Relaxed structures from a DFT study of W on C's site in SiC (P63mc)

They can include metastable forms and reference structures, such as a clean host or a free molecule. Learned potentials proposed many of the starting structures, and made any amorphous part.

A periodic cell (C91Si92W, charge +4), relaxed in r2SCAN:
184
Lattice="1.5389 7.9964 10.0772 10.7724 7.9964 0 -9.2335 10.6619 0" pbc="T T T"
Si 6.159 5.336 -0.001
Si -3.08 10.659 0
Si 0.001 10.665 0.004
Si 3.082 10.661 0
Si -4.617 13.323 -0.001
Si -1.543 13.323 0.001
Si 1.541 13.323 0
C 3.15 5.372 1.85
C 7.623 13.369 1.85
C 1.54 18.485 1.789
C 1.524 2.674 1.898
C 0 5.332 1.901
C -4.627 8.005 1.881
C -1.541 7.999 1.883
C 1.541 7.998 1.883
C 4.629 8.006 1.882
C 7.7 7.993 1.885
C -6.16 10.663 1.885
C -3.081 10.661 1.885
C 0 10.661 1.886
C 3.079 10.662 1.884
C 6.162 10.664 1.885
C 9.248 10.669 1.898
C -4.621 13.327 1.887
C -1.543 13.319 1.883
C 1.534 13.321 1.882
C 4.608 13.321 1.883
C -3.065 15.994 1.883
C -0.005 15.962 1.875
C 3.086 15.965 1.878
Si 10.774 9.517 2.216
Si -1.654 4.538 2.357
Si 1.655 4.539 2.361
Si -3.094 7.146 2.515
Si 3.095 7.146 2.515
Si 6.152 7.104 2.517
Si 0 7.151 2.522
Si -4.611 9.774 2.516
Si -1.538 9.784 2.518
Si 1.539 9.784 2.517
Si 4.612 9.777 2.516
Si 7.665 9.753 2.53
Si -6.127 12.42 2.532
Si -3.07 12.432 2.518
Si -0.002 12.436 2.517
Si 3.07 12.437 2.514
Si 6.118 12.432 2.514
Si -4.577 15.099 2.514
Si -1.538 15.087 2.511
Si 1.54 15.088 2.51
Si 4.621 15.091 2.512
Si -0.032 17.712 2.491
Si 3.112 17.715 2.493
W 10.77 11.278 3.644
C 1.566 4.465 4.414
C -0.001 7.148 4.408
C 3.08 7.107 4.407
C -4.612 9.772 4.409
C -1.543 9.778 4.409
C 1.535 9.78 4.41
C 4.597 9.774 4.409
C 7.633 9.757 4.418
C -6.096 12.421 4.419
C -3.059 12.44 4.41
C 0.005 12.441 4.409
C 3.076 12.443 4.408
C 6.147 12.438 4.406
C 9.208 12.461 4.415
C -4.604 15.099 4.403
C -1.534 15.109 4.405
C 1.539 15.108 4.404
C 4.616 15.112 4.407
C 7.691 15.104 4.407
C -3.081 17.766 4.408
C -0.005 17.791 4.387
C 3.083 17.791 4.389
Si -1.56 8.021 5.043
Si 1.557 8.022 5.04
Si 4.621 8.003 5.038
Si -3.073 10.667 5.038
Si -0.004 10.668 5.03
Si 3.067 10.67 5.03
Si 6.103 10.666 5.049
Si -4.565 13.329 5.047
Si -1.524 13.328 5.035
Si 1.538 13.326 5.031
Si 4.601 13.335 5.037
Si -6.092 16.014 5.048
Si -3.065 15.996 5.038
Si 0.003 15.971 5.039
Si 3.075 15.972 5.04
Si 6.149 16 5.04
Si -0.003 5.463 5.112
Si 7.635 13.352 5.054
Si 1.539 18.5 5.078
Si -1.565 18.645 5.051
Si 4.643 18.645 5.052
Si 9.038 10.658 5.169
Si 3.275 21.323 5.171
C 1.542 7.995 6.924
C -3.078 10.664 6.924
C -0.002 10.662 6.919
C 3.075 10.665 6.92
C 6.148 10.667 6.931
C -4.607 13.331 6.925
C -1.536 13.33 6.924
C 1.539 13.332 6.921
C 4.616 13.332 6.925
C 7.695 13.33 6.925
C 10.768 13.331 6.94
C -6.149 15.989 6.917
C -3.076 15.997 6.92
C 0.002 15.999 6.92
C 3.077 16 6.92
C 6.155 15.999 6.922
C 9.23 15.996 6.924
C -4.615 18.661 6.922
C -1.542 18.657 6.926
C 1.54 18.692 6.91
C 4.622 18.658 6.927
C -0.02 21.324 6.98
C 3.096 21.324 6.981
Si -0.003 8.889 7.541
Si 3.084 8.89 7.543
Si -1.54 11.551 7.544
Si 1.535 11.553 7.53
Si 0.001 14.216 7.546
Si 3.075 14.218 7.547
Si -7.677 16.879 7.546
Si 4.608 11.555 7.551
Si 7.663 11.565 7.589
Si -3.071 14.223 7.55
Si 6.151 14.23 7.552
Si 9.219 14.232 7.568
Si -4.606 16.889 7.557
Si -1.541 16.879 7.56
Si 1.539 16.868 7.558
Si 4.619 16.881 7.56
Si 7.691 16.888 7.556
Si -3.083 19.549 7.561
Si -0.02 19.535 7.58
Si 3.099 19.535 7.58
Si 6.165 19.549 7.561
Si 1.538 22.212 7.574
Si 4.652 22.221 7.586
C 3.077 8.885 9.447
C 1.537 11.556 9.437
C -3.089 14.225 9.44
C 6.17 14.227 9.438
C -4.618 16.884 9.448
C -1.539 16.882 9.449
C 1.539 16.89 9.445
C 4.618 16.883 9.449
C 7.697 16.883 9.449
C 10.775 16.878 9.445
C 1.536 22.205 9.449
C 3.081 24.839 9.418
C -1.541 11.553 9.451
C 4.617 11.555 9.454
C -0.002 14.22 9.45
C 3.081 14.221 9.451
C 9.236 14.217 9.451
C -3.078 19.549 9.452
C -0.001 19.542 9.456
C 3.079 19.543 9.455
C 6.158 19.547 9.451
C -1.546 22.217 9.465
C 4.624 22.208 9.459
Si 1.54 7.943 9.977
Si 0.002 10.669 10.017
Si 3.072 10.671 10.02
Si -1.561 13.341 10.025
Si 1.539 13.333 10.022
Si 4.64 13.345 10.028
Si -3.079 15.998 10.07
Si -0.002 16.002 10.068
Si 3.081 16.003 10.068
Si 6.158 16.001 10.07
Si 9.227 15.993 10.067
Si -4.61 18.657 10.067
Si 7.69 18.655 10.069
Si 6.157 21.319 10.075
Si 1.535 23.976 10.065
Si 4.628 23.977 10.068

A periodic cell (C47Si48W, charge +1, atomic moments summing to 0.7 μB), relaxed in r2SCAN:
96
Lattice="0 0 10.0772 9.2335 5.3309 0 0 10.6619 0" pbc="T T T"
Si 1.534 2.674 0.011
Si 9.228 5.34 0.011
Si 7.7 7.998 0.01
C 3.083 5.348 1.85
C 4.605 8.012 1.847
C 6.141 10.669 1.848
C 7.687 13.32 1.848
C 1.53 2.676 1.909
C 4.619 2.677 1.854
C 6.147 5.337 1.863
C 9.223 5.34 1.91
C 1.532 7.997 1.854
C 7.692 8.001 1.91
C 3.069 10.671 1.868
C 9.227 10.671 1.863
Si 3.085 1.791 2.477
Si 1.547 4.473 2.472
Si 4.609 4.451 2.487
Si 3.072 7.122 2.479
Si 6.128 7.117 2.475
Si 1.532 9.767 2.478
Si 4.607 9.782 2.486
Si 7.677 9.794 2.476
Si 6.146 12.439 2.479
Si 9.225 12.445 2.487
Si 7.673 15.086 2.471
Si 9.226 7.115 2.695
C 4.611 4.456 4.389
C 1.596 4.609 4.354
C 3.073 7.141 4.375
C 6.022 7.105 4.359
C 1.582 9.702 4.371
C 4.595 9.788 4.387
C 7.64 9.88 4.364
C 3.177 12.439 4.369
C 6.137 12.426 4.375
C 9.221 12.439 4.389
C 7.577 14.972 4.351
Si 1.915 2.949 4.988
Si 6.148 5.339 5.014
Si 3.126 5.413 5.016
Si 1.544 7.949 5.021
Si 4.551 8.028 5.014
Si 7.373 8.168 4.956
Si 3.066 10.673 5.021
Si 6.103 10.702 5.016
Si 9.226 10.668 5.015
Si 7.655 13.248 5.015
Si 4.672 13.348 5.02
Si 9.162 15.553 4.982
W 0.069 1.759 5.4
C 1.566 2.691 6.921
C 4.627 2.671 6.905
C 0 5.34 6.899
C 6.151 5.333 6.899
C 3.086 5.351 6.903
C 1.54 7.995 6.905
C 4.612 8.006 6.9
C 7.709 7.989 6.907
C 3.08 10.665 6.903
C 6.15 10.666 6.901
C 7.687 13.318 6.902
C 9.224 15.977 6.922
Si 3.104 3.577 7.547
Si 6.16 3.556 7.54
Si 1.544 6.226 7.54
Si 4.619 6.233 7.539
Si 3.077 8.887 7.54
Si 6.153 8.891 7.529
Si 7.689 11.55 7.539
Si 4.62 11.558 7.541
Si 9.23 14.198 7.544
Si 0.006 3.601 7.567
Si 7.66 6.199 7.569
Si 1.576 11.536 7.574
C 0.001 3.559 9.449
C 3.078 3.562 9.438
C 6.158 3.562 9.427
C 1.538 6.223 9.427
C 4.62 6.23 9.425
C 3.074 8.895 9.427
C 6.165 8.885 9.424
C 4.612 11.558 9.427
C 7.693 11.551 9.424
C 9.231 14.225 9.435
C 1.534 0.898 9.453
C 7.695 6.226 9.45
Si 4.619 2.674 10.05
Si 3.082 5.343 10.048
Si 1.536 8 10.049
Si 4.615 8.006 10.044
Si 6.151 10.666 10.044
Si 7.692 13.326 10.047
Si 6.149 5.335 10.057
Si 3.079 10.666 10.059
Si 9.231 10.673 10.057

A periodic cell (C47Si48W, charge +4), relaxed in HSE06:
96
Lattice="0 0 10.0772 9.2335 5.3309 0 0 10.6619 0" pbc="T T T"
Si 6.157 5.311 0.003
Si 4.615 7.981 0.009
Si 3.08 10.642 0.002
Si 4.623 13.312 0.009
C 0.001 10.466 1.803
C 1.516 2.656 1.921
C 0 5.296 1.928
C 6.172 5.314 1.896
C 3.158 5.353 1.865
C 1.55 7.949 1.891
C 4.635 7.985 1.899
C 7.721 7.988 1.921
C 3.064 10.644 1.895
C 6.077 10.684 1.863
C 4.604 13.318 1.9
C 7.686 13.279 1.891
Si 0 1.498 2.233
Si 1.661 4.518 2.372
Si 7.57 9.849 2.375
Si 4.647 4.42 2.529
Si 0.001 7.107 2.536
Si 3.1 7.111 2.529
Si 6.141 7.073 2.546
Si 1.567 9.708 2.506
Si 4.587 9.75 2.529
Si 3.094 12.404 2.546
Si 6.135 12.442 2.529
Si 7.668 15.038 2.508
W 0 3.287 3.646
C 1.558 4.444 4.429
C 4.62 4.422 4.418
C 7.692 4.453 4.402
C 0 7.134 4.42
C 3.066 7.095 4.418
C 6.102 7.078 4.432
C 1.546 9.787 4.4
C 4.614 9.753 4.42
C 7.673 9.777 4.423
C 3.134 12.408 4.431
C 6.172 12.425 4.42
Si 3.124 5.334 5.07
Si 6.141 5.312 5.065
Si 0.002 5.443 5.129
Si 1.551 7.989 5.059
Si 4.585 7.987 5.066
Si 0.001 10.505 5.087
Si 3.096 10.644 5.064
Si 6.11 10.666 5.071
Si 4.651 13.319 5.066
Si 7.684 13.318 5.059
Si 1.729 2.65 5.177
Si 7.503 7.985 5.182
C 0.001 0.018 6.922
C 3.079 5.32 6.943
C 6.157 5.316 6.938
C 1.545 7.987 6.929
C 4.613 7.989 6.942
C 3.079 10.647 6.938
C 6.157 10.65 6.944
C 4.623 13.32 6.942
C 7.691 13.317 6.93
C 1.557 2.655 6.99
C 0.001 5.327 6.961
C 7.679 7.986 6.994
Si 0.002 8.847 7.547
Si 0.003 3.545 7.569
Si 3.108 3.553 7.595
Si 1.554 6.218 7.579
Si 4.627 6.216 7.568
Si 7.678 6.198 7.58
Si 3.08 8.874 7.577
Si 6.129 8.884 7.597
Si 1.56 11.53 7.58
Si 4.611 11.547 7.567
Si 7.683 11.549 7.579
Si 6.157 14.205 7.578
C 0.003 8.836 9.422
C 0.003 3.543 9.458
C 3.085 3.543 9.482
C 1.547 6.198 9.47
C 4.635 6.213 9.453
C 7.702 6.2 9.467
C 3.08 8.869 9.467
C 6.153 8.874 9.482
C 1.537 11.532 9.467
C 4.604 11.545 9.453
C 7.692 11.529 9.47
C 6.159 14.2 9.467
Si 1.537 2.656 10.045
Si 3.107 5.329 10.047
Si 7.7 7.987 10.045
Si 0.002 10.592 9.996
Si 6.129 10.66 10.047
Si 0.002 5.315 10.051
Si 1.548 7.976 10.073
Si 7.69 13.306 10.073

A periodic cell (C47Si48W, charge +3, net moment 1 μB), relaxed in HSE06:
96
Lattice="0 0 10.0772 9.2335 5.3309 0 0 10.6619 0" pbc="T T T"
Si 6.156 5.311 0.003
Si 4.612 7.98 0.013
Si 3.08 10.642 0.003
Si 4.625 13.311 0.013
C 0.001 10.45 1.781
C 1.538 2.643 1.928
C 0.001 5.276 1.932
C 3.149 5.347 1.865
C 6.168 5.31 1.895
C 1.546 7.943 1.889
C 4.627 7.982 1.901
C 7.698 7.974 1.927
C 3.068 10.64 1.894
C 6.086 10.679 1.865
C 4.612 13.314 1.902
C 7.69 13.274 1.889
Si 0.001 1.49 2.175
Si 1.663 4.509 2.439
Si 7.57 9.839 2.437
Si 4.642 4.418 2.53
Si 0.001 7.093 2.541
Si 3.094 7.104 2.529
Si 6.135 7.071 2.547
Si 1.566 9.707 2.504
Si 4.591 9.749 2.53
Si 3.1 12.402 2.547
Si 6.14 12.435 2.53
Si 7.668 15.037 2.506
W 9.232 8.504 3.663
C 4.617 4.426 4.421
C 1.551 4.47 4.417
C 7.696 4.466 4.398
C 0 7.135 4.424
C 3.057 7.099 4.419
C 6.087 7.083 4.436
C 1.541 9.8 4.396
C 4.616 9.757 4.423
C 7.683 9.801 4.415
C 3.148 12.415 4.435
C 6.181 12.429 4.422
Si 0.001 10.619 5.033
Si 3.107 5.332 5.07
Si 6.141 5.317 5.06
Si 0.002 5.42 5.113
Si 1.54 8.003 5.051
Si 4.576 7.99 5.065
Si 3.096 10.648 5.059
Si 6.127 10.663 5.07
Si 4.66 13.322 5.065
Si 7.695 13.332 5.052
Si 1.733 2.655 5.18
Si 7.5 7.987 5.184
C 0.001 0.032 6.903
C 3.082 5.324 6.946
C 6.157 5.318 6.937
C 1.544 7.99 6.924
C 4.611 7.992 6.944
C 3.078 10.65 6.936
C 6.154 10.654 6.947
C 4.626 13.323 6.944
C 7.692 13.321 6.925
C 1.566 2.662 6.997
C 0.001 5.325 6.957
C 7.67 7.993 7
Si 0.002 8.863 7.527
Si 0.003 3.547 7.569
Si 3.112 3.558 7.6
Si 1.55 6.218 7.576
Si 4.625 6.217 7.568
Si 7.68 6.204 7.576
Si 3.077 8.877 7.575
Si 6.126 8.888 7.602
Si 1.558 11.535 7.575
Si 4.612 11.549 7.568
Si 7.688 11.548 7.576
Si 6.161 14.207 7.575
C 0.003 8.832 9.406
C 0.003 3.536 9.465
C 3.088 3.543 9.485
C 1.545 6.195 9.469
C 4.633 6.212 9.454
C 7.701 6.198 9.464
C 3.078 8.868 9.466
C 6.15 8.874 9.486
C 1.537 11.53 9.464
C 4.605 11.543 9.454
C 7.694 11.526 9.47
C 6.161 14.199 9.466
Si 0.002 10.582 9.984
Si 1.542 2.653 10.059
Si 0.002 5.307 10.07
Si 3.104 5.328 10.057
Si 1.544 7.972 10.071
Si 7.695 7.985 10.059
Si 6.133 10.659 10.057
Si 7.693 13.303 10.071

A periodic cell (C47Si48W, charge +2), relaxed in HSE06:
96
Lattice="0 0 10.0772 9.2335 5.3309 0 0 10.6619 0" pbc="T T T"
Si 0.01 5.337 0.005
Si 6.175 5.342 0.003
Si 1.55 7.994 0.017
Si 3.088 10.667 0.005
Si 6.159 10.672 0.017
C 1.712 2.765 1.768
C 4.655 2.687 1.888
C 0.016 5.331 1.895
C 3.116 5.353 1.887
C 6.205 5.36 1.934
C 1.545 7.998 1.905
C 4.563 8.04 1.863
C 7.702 8.025 1.928
C 0.029 10.654 1.928
C 3.086 10.675 1.895
C 6.16 10.666 1.905
C 7.705 13.26 1.862
Si 0.224 1.906 2.128
Si 1.572 4.489 2.504
Si 4.63 4.45 2.544
Si 0.022 7.095 2.532
Si 3.068 7.115 2.531
Si 6.036 7.183 2.473
Si 4.616 9.8 2.532
Si 3.135 12.444 2.504
Si 6.157 12.427 2.531
Si 7.7 14.964 2.474
Si 1.573 9.763 2.554
Si 7.703 9.809 2.554
W 8.079 6.442 3.67
C 3.038 1.761 4.394
C 1.506 4.416 4.394
C 4.593 4.429 4.426
C 0.004 7.11 4.424
C 3.086 7.087 4.423
C 6.105 7.099 4.406
C 1.58 9.719 4.446
C 4.62 9.777 4.425
C 7.668 9.836 4.446
C 6.142 12.456 4.422
C 7.661 15.065 4.406
Si 1.488 2.636 4.983
Si 4.594 2.661 5.044
Si 3.063 5.314 5.044
Si 6.099 5.298 5.099
Si 1.556 7.959 5.065
Si 4.601 8.008 5.065
Si 3.086 10.651 5.054
Si 6.132 10.695 5.065
Si 9.229 10.674 5.054
Si 7.697 13.308 5.065
Si 7.616 8.135 5.189
Si 0.081 10.525 5.188
C 1.494 2.639 6.885
C 0.005 5.332 6.935
C 3.073 5.331 6.921
C 1.539 7.984 6.946
C 4.612 8 6.947
C 3.081 10.665 6.935
C 6.145 10.668 6.946
C 4.615 13.323 6.921
C 7.695 13.321 6.947
C 6.159 5.333 6.952
C 7.669 8.024 7.013
C 0.011 10.626 7.012
Si 3.08 3.555 7.511
Si 1.543 6.214 7.573
Si 4.612 6.222 7.571
Si 7.697 6.221 7.568
Si 0.007 8.848 7.604
Si 3.069 8.888 7.567
Si 6.127 8.909 7.604
Si 9.231 8.9 7.573
Si 1.551 11.54 7.573
Si 7.693 11.54 7.567
Si 4.614 11.555 7.573
Si 6.155 14.21 7.571
C 3.12 3.578 9.394
C 1.553 0.9 9.461
C 0.017 3.56 9.461
C 1.551 6.221 9.466
C 4.633 6.231 9.467
C 7.708 6.227 9.469
C 0.008 8.876 9.489
C 3.071 8.898 9.454
C 6.152 8.896 9.489
C 7.702 11.537 9.454
C 4.625 11.559 9.466
C 6.174 14.224 9.467
Si 1.605 2.704 9.979
Si 4.633 2.675 10.069
Si 3.094 5.34 10.069
Si 4.6 8.014 10.062
Si 7.697 8.005 10.067
Si 0.009 10.66 10.067
Si 7.701 13.304 10.062

A periodic cell (C47Si48W, charge +1, net moment 1 μB), relaxed in HSE06:
96
Lattice="0 0 10.0772 9.2335 5.3309 0 0 10.6619 0" pbc="T T T"
Si 0.002 5.336 0.006
Si 1.551 7.983 0.022
Si 4.604 8.003 0.011
Si 3.083 10.661 0.005
Si 6.15 10.679 0.022
Si 7.694 13.313 0.011
C 1.713 2.766 1.741
C 0.003 5.336 1.892
C 3.096 5.35 1.877
C 6.142 5.323 1.878
C 1.554 7.992 1.906
C 4.617 8.012 1.893
C 7.707 8.02 1.889
C 0.027 10.661 1.888
C 3.084 10.662 1.892
C 6.16 10.677 1.906
C 4.642 13.333 1.877
C 7.708 13.32 1.893
Si 0.208 1.897 2.056
Si 4.61 4.439 2.514
Si 1.559 4.48 2.502
Si 0.014 7.11 2.529
Si 3.092 7.109 2.528
Si 6.127 7.102 2.492
Si 1.566 9.76 2.545
Si 4.625 9.785 2.529
Si 7.696 9.803 2.545
Si 3.12 12.438 2.501
Si 6.163 12.451 2.528
Si 7.675 15.082 2.492
W 8.389 6.623 3.917
C 3.031 1.762 4.387
C 1.504 4.41 4.387
C 4.603 4.434 4.406
C 7.693 4.457 4.407
C 0.011 7.115 4.421
C 3.107 7.073 4.419
C 6.166 7.099 4.406
C 1.611 9.681 4.442
C 4.629 9.781 4.421
C 7.651 9.882 4.443
C 6.139 12.481 4.419
Si 1.351 2.558 4.924
Si 4.576 2.667 5.028
Si 0.004 5.345 5.044
Si 3.059 5.295 5.028
Si 3.092 10.658 5.044
Si 6.12 5.31 5.071
Si 1.577 7.936 5.06
Si 4.625 8.005 5.055
Si 6.123 10.725 5.06
Si 7.706 13.329 5.055
Si 7.548 8.239 5.275
Si 0.137 10.414 5.273
C 1.483 2.633 6.88
C 4.606 2.661 6.908
C 3.069 5.323 6.908
C 6.154 5.33 6.938
C 1.54 7.973 6.946
C 4.609 7.997 6.941
C 3.076 10.659 6.933
C 6.136 10.674 6.947
C 9.23 10.661 6.933
C 7.691 13.32 6.941
C 7.64 8.039 7.076
C 0.01 10.593 7.075
Si 3.062 3.544 7.493
Si 0 3.563 7.574
Si 1.541 6.202 7.567
Si 4.604 6.217 7.558
Si 7.69 6.216 7.573
Si 0.004 8.822 7.626
Si 3.067 8.881 7.568
Si 6.103 8.919 7.627
Si 1.547 11.545 7.574
Si 7.687 11.542 7.568
Si 4.603 11.56 7.567
Si 6.147 14.205 7.558
C 3.119 3.577 9.378
C 1.553 0.897 9.458
C 0.015 3.562 9.459
C 1.544 6.214 9.46
C 4.621 6.231 9.451
C 7.693 6.218 9.47
C 0.007 8.852 9.498
C 3.073 8.887 9.461
C 6.131 8.907 9.498
C 7.694 11.545 9.461
C 4.615 11.557 9.46
C 6.168 14.213 9.45
Si 1.609 2.706 9.971
Si 4.625 2.672 10.061
Si 3.088 5.335 10.061
Si 6.148 5.327 10.068
Si 7.684 8.008 10.051
Si 0.005 10.647 10.051

A periodic cell (C47Si48W), relaxed in HSE06:
96
Lattice="0 0 10.0772 9.2335 5.3309 0 0 10.6619 0" pbc="T T T"
Si 0.001 5.333 0.009
Si 1.55 7.983 0.025
Si 4.606 8.004 0.016
Si 3.081 10.662 0.009
Si 6.15 10.678 0.025
Si 7.696 13.314 0.016
C 1.719 2.77 1.729
C 0.003 5.337 1.895
C 3.095 5.349 1.878
C 6.137 5.32 1.867
C 1.56 7.989 1.908
C 4.623 8.012 1.897
C 7.708 8.027 1.885
C 0.033 10.658 1.885
C 3.085 10.661 1.895
C 6.16 10.683 1.908
C 4.641 13.332 1.878
C 7.711 13.325 1.897
Si 0.216 1.902 2.091
Si 4.61 4.439 2.514
Si 7.679 4.442 2.497
Si 1.557 4.474 2.507
Si 0.016 7.111 2.532
Si 3.096 7.108 2.533
Si 6.147 7.094 2.497
Si 1.56 9.761 2.548
Si 4.627 9.786 2.532
Si 7.695 9.798 2.548
Si 3.114 12.439 2.507
Si 6.164 12.455 2.534
W 8.404 6.631 3.94
C 3.018 1.763 4.392
C 1.498 4.399 4.392
C 4.6 4.433 4.405
C 7.685 4.456 4.411
C 0.008 7.115 4.424
C 3.109 7.067 4.423
C 6.162 7.093 4.411
C 1.617 9.665 4.443
C 4.628 9.778 4.424
C 7.64 9.896 4.444
C 6.134 12.486 4.423
Si 1.298 2.527 4.914
Si 4.566 2.666 5.024
Si 0 5.344 5.039
Si 3.054 5.287 5.024
Si 4.635 7.994 5.048
Si 3.089 10.656 5.039
Si 7.702 13.343 5.048
Si 6.126 5.314 5.065
Si 1.579 7.931 5.058
Si 6.119 10.73 5.058
Si 7.569 8.232 5.255
Si 0.141 10.436 5.254
C 1.482 2.632 6.881
C 4.605 2.661 6.907
C 3.068 5.323 6.907
C 6.154 5.33 6.935
C 1.541 7.971 6.947
C 4.609 7.997 6.938
C 3.076 10.659 6.931
C 6.135 10.676 6.947
C 9.23 10.662 6.931
C 7.692 13.32 6.938
C 7.639 8.054 7.073
C 0.022 10.585 7.073
Si 3.057 3.542 7.489
Si 1.541 6.202 7.566
Si 4.606 6.217 7.555
Si 7.7 6.222 7.552
Si 0.006 8.824 7.626
Si 3.069 8.88 7.566
Si 6.105 8.92 7.627
Si 9.232 8.893 7.576
Si 1.546 11.545 7.575
Si 7.687 11.544 7.566
Si 4.603 11.56 7.566
Si 6.149 14.207 7.555
C 3.123 3.58 9.372
C 4.62 6.233 9.448
C 6.169 14.212 9.448
C 1.553 0.896 9.46
C 0.014 3.562 9.46
C 1.544 6.213 9.461
C 7.694 6.219 9.46
C 0.007 8.851 9.499
C 3.072 8.887 9.461
C 6.13 8.908 9.499
C 7.694 11.544 9.461
C 4.614 11.558 9.461
Si 1.61 2.707 9.97
Si 4.625 2.674 10.063
Si 3.089 5.334 10.063
Si 6.15 5.328 10.063
Si 7.684 8.006 10.06
Si 0.003 10.648 10.06

A periodic cell (C47Si48W, charge -1, net moment 1 μB), relaxed in HSE06:
96
Lattice="0 0 10.0772 9.2335 5.3309 0 0 10.6619 0" pbc="T T T"
Si 0.004 0.018 0.013
Si 0 5.334 0.012
Si 1.547 7.988 0.027
Si 4.609 8.002 0.018
Si 7.712 7.99 0.013
Si 3.08 10.66 0.012
Si 6.152 10.673 0.027
Si 7.696 13.318 0.018
C 1.732 2.776 1.756
Si 0.182 1.882 1.942
C 3.089 5.349 1.879
C 6.125 5.313 1.859
C 1.557 7.983 1.909
C 4.61 8.005 1.897
C 7.66 8.045 1.911
C 0.025 10.608 1.911
C 3.079 10.657 1.9
C 6.153 10.684 1.908
C 9.23 10.665 1.9
C 4.638 13.328 1.879
C 7.699 13.318 1.897
Si 4.604 4.435 2.509
Si 7.675 4.44 2.499
Si 1.554 4.466 2.512
Si 0.009 7.112 2.53
Si 3.091 7.105 2.528
Si 6.143 7.092 2.499
Si 4.625 9.779 2.53
Si 3.106 12.441 2.512
Si 6.159 12.452 2.528
Si 1.552 9.751 2.558
Si 7.681 9.796 2.558
W 8.422 6.641 3.872
C 3.026 1.763 4.397
C 1.502 4.406 4.397
C 4.605 4.436 4.405
C 7.693 4.463 4.41
C 0.012 7.119 4.425
C 3.114 7.069 4.423
C 6.172 7.095 4.409
C 4.633 9.78 4.425
C 6.139 12.489 4.423
C 1.624 9.665 4.451
C 7.644 9.901 4.451
Si 1.296 2.526 4.9
Si 4.569 2.668 5.024
Si 0.003 5.347 5.04
Si 3.057 5.29 5.024
Si 4.646 7.995 5.045
Si 3.094 10.657 5.04
Si 7.708 13.352 5.045
Si 6.139 5.321 5.06
Si 1.583 7.935 5.061
Si 6.124 10.731 5.061
Si 7.591 8.222 5.243
Si 0.143 10.46 5.242
C 1.484 2.634 6.878
C 4.606 2.661 6.908
C 3.069 5.323 6.908
C 6.155 5.331 6.932
C 4.613 7.998 6.937
C 3.079 10.659 6.931
C 9.232 10.665 6.931
C 7.694 13.323 6.937
C 1.543 7.972 6.95
C 6.136 10.678 6.95
C 7.645 8.051 7.067
C 0.023 10.592 7.066
Si 3.055 3.541 7.494
Si 0.002 3.564 7.579
Si 1.542 6.204 7.57
Si 4.607 6.217 7.555
Si 7.7 6.222 7.559
Si 0.007 8.832 7.63
Si 3.072 8.882 7.568
Si 6.113 8.917 7.63
Si 1.548 11.547 7.579
Si 7.689 11.547 7.568
Si 4.604 11.56 7.57
Si 6.149 14.208 7.555
C 3.117 3.576 9.375
C 4.616 6.231 9.446
C 6.166 14.209 9.446
C 0.016 3.574 9.458
C 1.543 6.216 9.463
C 7.683 6.212 9.457
C 0.006 8.86 9.502
C 3.074 8.887 9.462
C 6.137 8.902 9.502
C 7.694 11.546 9.462
C 1.565 11.554 9.458
C 4.615 11.556 9.463
Si 1.594 2.698 9.996
Si 4.62 2.672 10.065
Si 3.085 5.33 10.065
Si 6.145 5.325 10.061

A periodic cell (C47Si48W, charge -2), relaxed in HSE06:
96
Lattice="0 0 10.0772 9.2335 5.3309 0 0 10.6619 0" pbc="T T T"
Si 1.529 7.982 0.034
Si 4.606 7.983 0.026
Si 3.07 10.64 0.017
Si 6.146 10.647 0.034
Si 9.219 10.651 0.018
Si 7.686 13.311 0.026
Si 9.224 5.403 0.056
Si 7.76 7.938 0.056
Si 0.143 1.85 1.836
C 1.719 2.759 1.785
C 3.07 5.33 1.886
C 6.099 5.289 1.854
C 1.544 7.962 1.916
C 4.59 7.979 1.904
C 3.066 10.635 1.908
C 9.212 10.65 1.908
C 6.137 10.67 1.915
C 4.621 13.307 1.886
C 7.676 13.299 1.904
C 7.612 8.046 1.953
C 0.01 10.553 1.954
Si 1.537 4.441 2.518
Si 4.585 4.415 2.508
Si 7.658 4.43 2.509
Si 3.076 7.085 2.53
Si 6.133 7.068 2.509
Si 4.615 9.755 2.534
Si 3.085 12.423 2.518
Si 6.143 12.435 2.53
Si 9.224 12.432 2.534
Si 1.537 9.725 2.571
Si 7.659 9.782 2.571
W 8.416 6.629 3.851
C 1.492 4.399 4.403
C 4.593 4.419 4.408
C 7.679 4.446 4.418
C 0.002 7.107 4.43
C 3.103 7.055 4.431
C 6.159 7.078 4.418
C 4.626 9.763 4.43
C 3.023 12.406 4.403
C 6.129 12.473 4.43
C 1.618 9.648 4.464
C 7.634 9.891 4.465
Si 1.288 2.512 4.893
Si 4.559 2.652 5.03
Si 3.046 5.275 5.03
Si 3.086 10.639 5.044
Si 9.225 10.666 5.045
Si 6.13 5.306 5.062
Si 1.572 7.921 5.072
Si 4.639 7.98 5.052
Si 6.115 10.714 5.072
Si 7.699 13.34 5.052
Si 7.59 8.198 5.237
Si 0.13 10.457 5.236
C 1.473 2.618 6.877
C 3.055 5.306 6.916
C 6.139 5.312 6.932
C 4.604 7.981 6.945
C 3.072 10.641 6.932
C 9.221 10.653 6.933
C 4.592 13.306 6.915
C 7.684 13.309 6.946
C 1.531 7.958 6.961
C 6.126 10.659 6.961
C 7.637 8.033 7.064
C 0.011 10.58 7.062
Si 3.039 3.522 7.508
Si 1.528 6.189 7.58
Si 4.595 6.2 7.562
Si 7.684 6.204 7.563
Si 3.063 8.865 7.578
Si 6.11 8.895 7.648
Si 9.224 8.88 7.581
Si 1.539 11.529 7.581
Si 4.593 11.54 7.58
Si 7.679 11.532 7.578
Si 6.136 14.192 7.562
Si 9.229 14.157 7.647
C 0.01 3.577 9.448
C 3.094 3.553 9.389
C 7.649 6.183 9.444
C 1.572 11.533 9.449
C 1.529 6.205 9.472
C 4.597 6.212 9.45
C 3.067 8.867 9.47
C 6.143 8.874 9.518
C 4.608 11.534 9.471
C 7.682 11.536 9.47
C 6.148 14.188 9.45
C 9.227 14.197 9.517
Si 1.554 2.664 10.021
Si 3.066 5.311 10.072
Si 6.125 5.304 10.062
Si 4.602 13.313 10.072
